Relaxed crystal structures

CsScI3 (P63/mmc), relaxed in r2SCAN+rVV10:
{"group": "P6_3/mmc", "cell": {"a": 8.321, "c": 13.305}, "sites": [["Cs", "2a", 0, 0, 0], ["Cs", "2c", "1/3", "2/3", 0.25], ["Sc", "4f", "1/3", "2/3", 0.6355], ["I", "6g", 0.5, 0, 0], ["I", "6h", 0.162, 0.324, 0.75]]}

CsYI3 (P63/mmc), relaxed in r2SCAN+rVV10:
{"group": "P6_3/mmc", "cell": {"a": 8.546, "c": 13.806}, "sites": [["Cs", "2a", 0, 0, 0], ["Cs", "2c", "1/3", "2/3", 0.25], ["Y", "4f", "1/3", "2/3", 0.6314], ["I", "6g", 0.5, 0, 0], ["I", "6h", 0.1589, 0.3178, 0.75]]}

CsInI3 (Pnma), relaxed in r2SCAN+rVV10:
{"group": "Pnma", "cell": {"a": 8.544, "b": 12.033, "c": 8.553}, "sites": [["Cs", "4c", 0.0079, 0.25, 0.499], ["In", "4a", 0, 0, 0], ["I", "4c", 0.0002, 0.25, 0.9812], ["I", "8d", 0.2358, 0.5098, 0.7358]]}

CsCdI3 (R-3m), relaxed in r2SCAN+rVV10:
{"group": "R-3m", "cell": {"a": 8.301, "c": 41.95}, "sites": [["Cs", "6c", 0, 0, 0.1216], ["Cs", "6c", 0, 0, 0.2944], ["Cd", "3a", 0, 0, 0], ["Cd", "3b", 0, 0, 0.5], ["Cd", "6c", 0, 0, 0.4167], ["I", "18h", 0.1679, 0.8321, 0.4578], ["I", "18h", 0.1667, 0.8333, 0.6254]]}

CsCdI3 (P-1), relaxed in r2SCAN+rVV10:
{"group": "P-1", "cell": {"a": 8.299, "b": 8.193, "c": 14.664, "alpha": 87.93, "beta": 76.31, "gamma": 119.4}, "sites": [["Cs", "2i", 0.7214, 0.8497, 0.3792], ["Cs", "2i", 0.5673, 0.2589, 0.1293], ["Cd", "1a", 0, 0, 0], ["Cd", "1g", 0, 0.5, 0.5], ["Cd", "2i", 0.166, 0.5692, 0.2421], ["I", "2i", 0.0715, 0.2186, 0.1528], ["I", "2i", 0.0717, 0.7254, 0.0937], ["I", "2i", 0.5753, 0.7548, 0.1201], ["I", "2i", 0.2418, 0.8702, 0.3583], ["I", "2i", 0.2417, 0.3659, 0.388], ["I", "2i", 0.7498, 0.3596, 0.3686]]}

CdInI3 (Cmcm), relaxed in r2SCAN:
{"group": "Cmcm", "cell": {"a": 4.373, "b": 14.81, "c": 11.541}, "sites": [["In", "4c", 0, 0.2655, 0.25], ["Cd", "4a", 0, 0, 0], ["I", "4c", 0, 0.9355, 0.25], ["I", "8f", 0, 0.634, 0.0469]]}

KCdI3 (Pnma), relaxed in r2SCAN:
{"group": "Pnma", "cell": {"a": 8.453, "b": 11.532, "c": 7.923}, "sites": [["K", "4c", 0.0946, 0.25, 0.4643], ["Cd", "4a", 0, 0, 0], ["I", "4c", 0.9873, 0.25, 0.894], ["I", "8d", 0.1885, 0.5494, 0.6902]]}

CsCdI3 (Pnma), relaxed in r2SCAN+rVV10:
{"group": "Pnma", "cell": {"a": 8.332, "b": 12.009, "c": 8.184}, "sites": [["Cs", "4c", 0.0506, 0.25, 0.4825], ["Cd", "4a", 0, 0, 0], ["I", "4c", 0.0139, 0.25, 0.9564], ["I", "8d", 0.2042, 0.5215, 0.7088]]}

CsCdI3 (Pnma), relaxed in r2SCAN:
{"group": "Pnma", "cell": {"a": 8.467, "b": 12.11, "c": 8.27}, "sites": [["Cs", "4c", 0.0486, 0.25, 0.4842], ["Cd", "4a", 0, 0, 0], ["I", "4c", 0.0121, 0.25, 0.9586], ["I", "8d", 0.2043, 0.5213, 0.7152]]}
